Relaxed structures: Cu4Al with Ag on 6 of 16 Cu sites and Sn on 1 of 4 Al sites

The cell and atoms relaxed within their starting symmetry. The learned potential PET-MAD chose the sites of any additives.

The crystal (Ag6Al3Cu10Sn), relaxed in r2SCAN:
{"group": "R3", "cell": {"a": 9.247, "c": 11.583}, "sites": [["Ag", "9b", 0.0547, 0.2022, 0.4937], ["Ag", "9b", 0.1815, 0.4551, 0.9269], ["Al", "9b", 0.1231, 0.7432, 0.3144], ["Cu", "3a", 0, 0, 0.695], ["Cu", "9b", 0.0126, 0.4375, 0.3784], ["Cu", "9b", 0.0401, 0.591, 0.7754], ["Cu", "9b", 0.1647, 0.6709, 0.5307], ["Sn", "3a", 0, 0, 0.0461]]}
